Relaxed structures from a DFT study of Mn substituting for Al at the Σ5 (310)[001] symmetric tilt grain boundary in L12 Al3Sc

They can include metastable forms and reference structures, such as a clean host or a free molecule. Learned potentials proposed many of the starting structures, and made any amorphous part.

A bicrystal and its third vector (Al131MnSc44, net moment 3.1 μB), relaxed in r2SCAN:
176
Lattice="8.1732 0 0 4.0866 12.923 0.0127 0 0.0286 29.1005" pbc="T T T"
Al 3.064 8.681 0.647
Al 7.151 8.681 0.647
Al 3.065 2.185 0.864
Al 7.151 2.185 0.864
Al 1.021 0.281 1.242
Al 5.108 0.281 1.244
Al 5.108 6.672 1.206
Al 9.194 6.67 1.208
Al 3.065 4.717 1.86
Al 7.151 4.717 1.86
Sc 7.151 11.265 1.944
Sc 11.238 11.265 1.944
Al 5.108 9.311 2.426
Al 9.194 9.31 2.429
Al 1.021 2.927 2.501
Al 5.108 2.923 2.502
Sc 3.065 7.358 3.213
Sc 7.151 7.358 3.213
Al 3.066 0.919 3.252
Al 7.15 0.919 3.252
Al 5.108 11.907 3.849
Al 9.195 11.908 3.849
Al 5.108 5.432 3.853
Al 9.195 5.433 3.854
Sc 3.064 3.519 4.534
Sc 7.151 3.519 4.534
Al 7.151 9.949 4.487
Al 11.238 9.949 4.487
Al 1.021 1.564 5.15
Al 5.108 8.016 5.145
Al 9.195 8.016 5.144
Al 5.108 1.565 5.151
Al 3.064 6.083 5.809
Al 7.151 6.083 5.809
Sc 7.151 12.544 5.785
Sc 11.238 12.544 5.785
Al 5.108 10.597 6.433
Al 9.194 10.596 6.43
Al 5.108 4.152 6.466
Al 9.195 4.153 6.466
Al 3.065 2.203 7.107
Al 7.151 2.203 7.107
Sc 3.065 8.656 7.104
Sc 7.15 8.656 7.103
Al 1.021 0.268 7.73
Al 5.108 0.264 7.733
Al 5.108 6.722 7.739
Al 9.195 6.723 7.738
Sc 3.064 4.787 8.413
Sc 7.152 4.787 8.413
Al 7.155 11.243 8.37
Al 11.234 11.243 8.37
Al 5.108 9.292 9.042
Al 9.195 9.291 9.039
Al 1.021 2.844 9.059
Al 5.108 2.844 9.062
Sc 3.068 0.89 9.669
Sc 7.148 0.89 9.669
Al 3.062 7.359 9.738
Al 7.154 7.359 9.738
Al 5.108 11.897 10.295
Al 9.194 11.892 10.333
Al 5.108 5.466 10.353
Al 9.195 5.47 10.355
Sc 7.159 9.954 10.911
Sc 11.23 9.955 10.911
Al 3.065 3.436 11.002
Al 7.15 3.436 11.002
Al 1.021 1.511 11.64
Al 5.108 1.5 11.658
Al 5.108 8.063 11.745
Al 9.195 8.07 11.756
Al 7.152 12.472 12.315
Al 11.237 12.472 12.316
Sc 3.065 6.023 12.365
Sc 7.15 6.023 12.364
Al 5.108 4.028 12.667
Al 9.194 4.033 12.668
Al 5.108 10.666 12.774
Al 9.194 10.648 12.892
Sc 3.066 2.234 13.783
Sc 7.149 2.233 13.783
Al 1.021 0.192 14.019
Al 5.108 0.141 14.068
Sc 3.067 8.964 14.131
Sc 7.149 8.964 14.132
Al 5.108 6.833 14.175
Al 9.194 6.821 14.186
Al 5.107 4.283 15.192
Al 9.194 4.269 15.195
Al 5.108 10.768 15.423
Mn 9.194 10.838 15.563
Al 3.069 6.297 15.756
Al 7.146 6.297 15.756
Al 7.176 12.629 15.785
Al 11.213 12.629 15.785
Al 5.108 8.252 16.405
Al 9.194 8.317 16.365
Sc 1.021 1.682 16.48
Sc 5.108 1.699 16.484
Al 3.059 3.655 16.972
Al 7.156 3.655 16.972
Al 7.162 10.073 17.035
Al 11.227 10.073 17.034
Sc 9.194 5.638 17.74
Sc 5.108 5.609 17.756
Al 5.108 12.057 17.803
Al 9.194 12.056 17.795
Al 3.062 1.068 18.389
Al 7.154 1.068 18.389
Al 3.066 7.56 18.369
Al 7.15 7.56 18.369
Al 1.021 3.033 19.014
Al 5.108 3.028 19.024
Sc 5.108 9.468 19.061
Sc 9.195 9.466 19.057
Al 3.059 4.967 19.676
Al 7.156 4.967 19.676
Al 7.148 11.414 19.693
Al 11.241 11.414 19.693
Sc 1.021 0.443 20.336
Sc 5.108 0.433 20.32
Al 5.108 6.907 20.34
Al 9.194 6.904 20.343
Al 3.067 2.385 20.964
Al 7.149 2.385 20.964
Al 3.064 8.829 20.998
Al 7.151 8.829 20.998
Sc 5.108 4.33 21.635
Sc 9.194 4.324 21.637
Al 5.108 10.772 21.64
Al 9.194 10.773 21.641
Al 3.064 6.262 22.273
Al 7.152 6.262 22.272
Al 7.152 12.713 22.265
Al 11.236 12.713 22.265
Al 1.021 1.739 22.901
Al 5.108 1.739 22.899
Sc 5.108 8.194 22.953
Sc 9.194 8.195 22.953
Al 3.065 3.692 23.573
Al 7.151 3.692 23.573
Al 7.151 10.136 23.596
Al 11.238 10.136 23.596
Sc 5.108 12.091 24.199
Sc 9.194 12.09 24.204
Al 5.108 5.625 24.27
Al 9.194 5.625 24.273
Al 3.065 1.086 24.83
Al 7.151 1.086 24.83
Al 3.064 7.517 24.891
Al 7.151 7.517 24.891
Sc 1.021 3.027 25.438
Sc 5.108 3.028 25.438
Al 5.108 9.545 25.54
Al 9.194 9.546 25.541
Al 7.151 11.464 26.176
Al 11.238 11.464 26.176
Al 3.064 4.922 26.292
Al 7.152 4.922 26.292
Al 1.021 0.505 26.846
Al 5.108 0.507 26.848
Sc 5.108 6.962 26.894
Sc 9.194 6.964 26.895
Al 3.065 8.949 27.214
Al 7.151 8.949 27.214
Al 3.064 2.319 27.317
Al 7.151 2.319 27.317
Sc 5.108 10.755 28.323
Sc 9.195 10.755 28.322
Al 7.152 12.798 28.555
Al 11.237 12.798 28.555
Sc 9.195 4.048 28.674
Sc 5.108 4.05 28.671
Al 3.064 6.182 28.719
Al 7.152 6.182 28.719
